Relaxed surfaces of OsGe (P213)

Miller indices refer to the conventional cell with roughly a = 4.9 Å. A slab's termination, or an adsorbate's site, needn't be the most stable one. Unless it was free, the lattice is the bulk crystal's, which may come from another functional.

A (110) slab (12 Ge and 12 Os atoms), relaxed in r2SCAN:
24
Lattice="4.9039 0 0 0 6.9352 0 0 0 24.2176" pbc="T T F"
Ge 1.699 1.796 7.162
Ge 0.678 5.882 7.709
Os 4.294 1.008 7.961
Os 0.722 3.657 8.747
Os 3.1 5.52 8.735
Ge 3.24 3.069 9.097
Os 1.862 1.03 9.579
Ge 4.141 0.214 10.204
Ge 1.606 5.223 10.624
Os 4.181 4.362 11.233
Ge 0.804 2.456 11.254
Os 0.646 0.001 12.125
Os 3.098 1.733 12.093
Os 1.73 4.307 12.985
Ge 3.256 6.213 12.964
Ge 4.058 3.446 13.594
Ge 1.689 1.52 14.014
Os 4.313 0.704 14.639
Ge 0.788 5.6 15.121
Os 0.648 3.149 15.482
Os 3.174 5.012 15.47
Os 1.842 0.726 16.257
Ge 3.13 2.787 16.508
Ge 4.151 6.873 17.056

A (100) slab (12 Ge and 12 Os atoms), relaxed in r2SCAN:
24
Lattice="4.9039 0 0 0 4.9039 0 0 0 27.9053" pbc="T T F"
Ge 0.872 1.755 7.397
Os 1.675 4.185 7.622
Ge 4.116 4.252 7.932
Os 3.208 1.872 8.487
Os 0.612 0.673 9.76
Ge 1.63 3.207 9.871
Ge 3.248 0.796 10.696
Os 4.3 3.065 10.931
Os 1.846 4.296 12.117
Ge 0.802 1.651 12.307
Ge 4.082 4.095 13.158
Os 3.039 1.843 13.364
Os 0.587 0.609 14.541
Ge 1.63 3.261 14.748
Ge 3.254 0.801 15.598
Os 4.298 3.06 15.789
Os 1.848 4.291 16.974
Ge 0.796 1.656 17.209
Ge 4.082 4.149 18.035
Os 3.064 1.779 18.146
Os 0.756 0.58 19.418
Ge 1.664 3.104 19.974
Os 4.127 3.17 20.283
Ge 3.324 0.697 20.508

A (210) slab (20 Ge and 20 Os atoms), relaxed in r2SCAN:
40
Lattice="4.9039 0 0 0 10.9655 0 0 0 23.8794" pbc="T T F"
Ge 0.691 8.788 7.183
Ge 1.754 0.79 7.377
Ge 4.262 2.481 7.351
Os 1.853 3.409 7.519
Ge 3.168 5.555 7.589
Os 0.66 6.323 7.661
Os 4.342 10.789 7.923
Os 3.111 8.1 7.952
Os 0.67 1.964 9.496
Ge 0.762 4.475 9.451
Os 1.839 10.299 9.49
Ge 1.641 7.334 9.725
Ge 4.092 9.261 9.823
Ge 3.284 1.187 10.014
Os 4.172 6.345 10.02
Os 3.041 3.624 10.095
Ge 0.815 0.054 11.617
Os 0.607 8.528 11.628
Os 1.768 5.794 11.669
Ge 1.61 2.881 11.898
Ge 4.062 4.795 11.982
Os 4.22 1.882 12.21
Ge 3.267 7.622 12.262
Os 3.059 10.113 12.251
Os 0.589 4.052 13.785
Os 1.72 1.331 13.86
Ge 0.832 6.489 13.866
Ge 1.64 9.381 14.056
Ge 4.093 0.342 14.154
Ge 3.214 3.201 14.428
Os 3.122 5.711 14.383
Os 4.291 8.343 14.389
Os 0.659 10.541 15.928
Os 1.89 7.853 15.957
Os 3.112 1.353 16.219
Ge 0.716 2.121 16.291
Os 4.305 4.267 16.361
Ge 1.81 5.195 16.528
Ge 4.206 6.886 16.503
Ge 3.143 9.854 16.696

A (201) slab (20 Ge and 20 Os atoms), relaxed in r2SCAN:
40
Lattice="4.9039 0 0 0 10.9655 0 0 0 26.4541" pbc="T T F"
Ge 1.796 2.317 7.358
Os 4.311 1.961 8.29
Os 0.816 4.544 8.533
Ge 0.688 10.892 8.638
Ge 3.263 4.36 8.689
Ge 1.527 6.895 9.194
Os 3.107 10.883 9.724
Os 1.818 2.474 9.895
Os 4.129 6.287 10.148
Os 0.71 9.045 10.205
Ge 4.093 1.969 10.665
Ge 3.241 8.662 10.764
Ge 0.816 4.541 10.995
Ge 1.587 0.313 11.559
Os 1.84 6.839 11.8
Os 3.085 4.126 11.955
Os 4.234 10.633 12.405
Os 0.631 2.472 12.499
Ge 4.098 6.28 12.625
Ge 0.83 8.795 12.9
Ge 3.282 2.171 13.554
Ge 1.646 4.685 13.829
Os 1.782 0.333 14.049
Os 3.083 8.493 13.955
Os 0.633 6.839 14.499
Os 4.292 4.127 14.654
Ge 4.039 10.653 14.896
Ge 3.268 6.424 15.459
Ge 0.789 2.304 15.69
Ge 1.641 8.997 15.789
Os 3.162 1.92 16.249
Os 1.677 4.679 16.306
Os 4.27 8.491 16.559
Os 0.655 0.083 16.73
Ge 3.979 4.071 17.26
Ge 3.14 0.073 17.816
Ge 0.811 6.606 17.765
Os 3.267 6.421 17.921
Os 1.859 9.004 18.164
Ge 4.248 8.649 19.096

A (111) slab (16 Ge and 16 Os atoms), relaxed in r2SCAN with the first 12 atoms held:
32
Lattice="6.9352 0 0 3.4676 6.0061 0 0 0 24.6398" pbc="T T F"
Ge 4.617 0.664 10.833
Ge 1.734 1.676 10.833
Ge 4.052 3.667 10.833
Os 0 0 11.391
Ge 6.935 4.004 11.787
Os 2.573 0.517 12.853
Os 5.201 1.97 12.853
Os 2.629 3.52 12.853
Ge 7.519 1.665 13.664
Ge 4.617 4.668 13.664
Ge 8.669 5.68 13.664
Os 6.935 4.004 14.223
Os 1.642 0.036 7.455
Os 6.084 1.404 7.455
Ge 8.197 2.578 7.505
Ge 5.069 3.624 7.505
Os 2.678 4.567 7.455
Ge 7.539 5.81 7.505
Os 3.468 2.002 8.68
Ge 0 0 9.123
Os 6.017 2.598 9.95
Os 8.612 3.912 9.95
Os 6.177 5.503 9.95
Ge 3.468 2.002 14.573
Os 6.197 1.566 15.727
Os 9.416 4.584 15.727
Os 5.193 5.862 15.727
Ge 8.135 2.622 16.601
Ge 5.139 3.656 16.601
Ge 7.532 5.734 16.601
Os 3.468 2.002 16.861
Ge 0 0 17.542

A (221) slab (28 Ge and 28 Os atoms), relaxed in r2SCAN with the first 21 atoms held:
56
Lattice="6.9352 0 0 3.4676 10.4028 0 0 0 25.4739" pbc="T T F"
Ge 1.734 4.052 10.653
Os 5.201 0.261 10.881
Ge 4.617 3.078 10.928
Ge 6.935 6.552 10.937
Os 6.04 9.266 11.277
Os 6.935 2.591 11.646
Ge 0.584 0.188 11.745
Os 2.629 6.376 12.094
Ge 8.669 8.675 12.287
Os 5.201 4.885 12.516
Ge 3.468 0.773 12.572
Ge 4.617 7.702 12.563
Os 2.573 3.486 12.911
Os 6.935 7.215 13.28
Ge 7.519 4.812 13.38
Os 6.096 0.597 13.729
Ge 5.201 2.896 13.922
Ge 1.15 1.922 14.197
Ge 3.468 5.396 14.206
Os 5.201 9.508 14.15
Os 9.508 8.11 14.546
Ge 4.285 1.356 7.517
Os 6.295 2.902 7.487
Ge 5.336 5.283 7.453
Ge 8.293 4.299 7.603
Ge 3.406 7.778 7.727
Os 1.835 1.699 7.954
Os 9.663 10.358 8.123
Os 3.629 3.662 8.503
Ge 5.201 9.758 8.732
Os 5.952 7.433 8.894
Ge 8.02 8.799 9.071
Os 8.709 6.117 9.231
Ge 6.802 1.805 9.464
Os 6.122 4.63 9.719
Ge 4.086 5.95 10.061
Os 3.45 8.41 10.152
Os 2.657 1.729 10.359
Os 3.469 1.448 14.933
Ge 7.546 9.481 14.955
Os 6.157 5.132 15.325
Ge 5.29 7.459 15.391
Ge 3.485 10.019 15.771
Os 1.65 3.593 15.949
Ge 8.215 6.271 16.039
Os 5.927 2.4 16.323
Os 3.629 6.106 16.501
Ge 3.992 3.759 16.839
Os 6.105 9.759 17.01
Os 8.485 8.516 17.131
Ge 1.477 1.582 17.29
Ge 4.564 0.728 17.548
Os 6.332 7.053 17.494
Ge 6.796 4.423 17.659
Os 10.236 10.202 18.054
Ge 4.173 7.947 18.212

A (211) slab (24 Ge and 24 Os atoms), relaxed in r2SCAN with the first 16 atoms held:
48
Lattice="6.9352 0 0 0 8.4939 0 0 0 25.5382" pbc="T T F"
Os 6.04 8.151 11.194
Ge 4.617 6.132 11.341
Ge 3.468 3.301 11.352
Os 0 5.32 11.646
Os 1.734 1.028 11.678
Ge 1.734 7.086 11.678
Os 6.096 2.489 12.195
Ge 4.052 0.469 12.342
Os 2.573 5.32 13.196
Ge 1.15 3.301 13.343
Ge 0 0.469 13.354
Os 3.468 2.489 13.648
Ge 5.201 4.255 13.68
Os 5.201 6.69 13.68
Os 2.629 8.151 14.197
Ge 0.584 6.132 14.344
Ge 3.571 0.214 7.248
Ge 4.595 3.298 7.404
Ge 1.551 4.279 7.535
Os 6.14 5.299 7.501
Os 1.662 6.716 7.849
Os 6.829 2.458 8.064
Ge 4.014 6.164 8.102
Os 5.993 8.112 8.255
Ge 1.233 0.541 9.036
Os 2.739 2.57 9.077
Ge 6.929 6.239 9.497
Ge 5.16 1.468 9.699
Os 3.471 8.135 9.708
Os 5.213 3.92 9.783
Os 2.674 5.351 10.163
Ge 0.664 3.227 10.332
Ge 4.655 0.646 15.197
Os 6.193 2.614 15.191
Ge 3.517 6.111 15.349
Ge 1.715 1.556 15.528
Os 1.79 3.98 15.649
Os 0.012 8.189 15.631
Os 6.258 5.338 16.389
Os 2.683 8.306 17.122
Ge 4.949 3.446 17.387
Ge 1.171 6.525 17.394
Os 5.086 1.057 17.501
Os 3.333 5.27 17.534
Os 2.641 2.389 17.681
Ge 4.941 7.143 17.688
Ge 0.583 1.033 17.996
Ge 0.959 4.112 18.053
